Relaxed structures from a DFT study of SiI adsorbed on Mo(321)

They can include metastable forms and reference structures, such as a clean host or a free molecule. Learned potentials proposed many of the starting structures, and made any amorphous part.

A slab (IMo66Si), relaxed in rev-vdW-DF2 with the first 30 atoms held:
68
Lattice="9.9571 0 0 -1.9914 11.1768 0 0 0 25" pbc="T T F"
Mo 0 0 6
Mo 7.966 1.863 6
Mo 5.974 3.726 6
Mo 3.983 5.588 6
Mo 1.991 7.451 6
Mo 0 9.314 6
Mo 2.987 0.532 6.841
Mo 0.996 2.395 6.841
Mo 8.961 4.258 6.841
Mo 6.97 6.121 6.841
Mo 4.978 7.983 6.841
Mo 2.987 9.846 6.841
Mo 5.974 1.065 7.683
Mo 3.983 2.927 7.683
Mo 1.991 4.79 7.683
Mo 0 6.653 7.683
Mo 7.966 8.516 7.683
Mo 5.974 10.379 7.683
Mo 8.961 1.597 8.525
Mo 6.97 3.46 8.525
Mo 4.978 5.322 8.525
Mo 2.987 7.185 8.525
Mo 0.996 9.048 8.525
Mo -0.996 10.911 8.525
Mo 3.983 0.266 9.366
Mo 1.991 2.129 9.366
Mo 0 3.992 9.366
Mo 7.966 5.854 9.366
Mo 5.974 7.717 9.366
Mo 3.983 9.58 9.366
Mo 6.99 0.793 10.212
Mo 4.999 2.651 10.222
Mo 3.009 4.52 10.221
Mo 1.02 6.377 10.217
Mo -0.977 8.243 10.215
Mo 6.984 10.1 10.211
Mo 0.023 10.626 11.026
Mo 0.04 1.306 11.066
Mo 8.002 3.175 11.07
Mo 6.011 5.032 11.072
Mo 4.012 6.904 11.086
Mo 2.03 8.753 11.075
Mo 3.018 1.844 11.904
Mo 1.042 3.706 11.908
Mo -0.954 5.566 11.905
Mo 7.004 7.423 11.906
Mo 5.018 9.29 11.901
Mo 3.024 11.154 11.897
Mo 8.035 0.538 12.744
Mo 0.017 7.962 12.75
Mo 5.992 2.378 12.783
Mo 4.013 4.224 12.784
Mo 2.014 6.112 12.789
Mo 7.989 9.827 12.753
Mo 0.988 1.094 13.481
Mo 8.936 2.964 13.488
Mo 6.934 4.805 13.489
Mo 4.945 6.683 13.486
Mo 0.93 10.396 13.467
Mo 2.949 8.541 13.586
Mo 1.99 3.419 14.235
Mo -0.022 5.29 14.226
Mo 7.946 7.146 14.209
Mo 5.952 9.049 14.227
Mo 4.044 10.904 14.217
Mo 3.95 1.536 14.29
Si 2.153 10.205 15.623
I 1.362 9.633 17.908
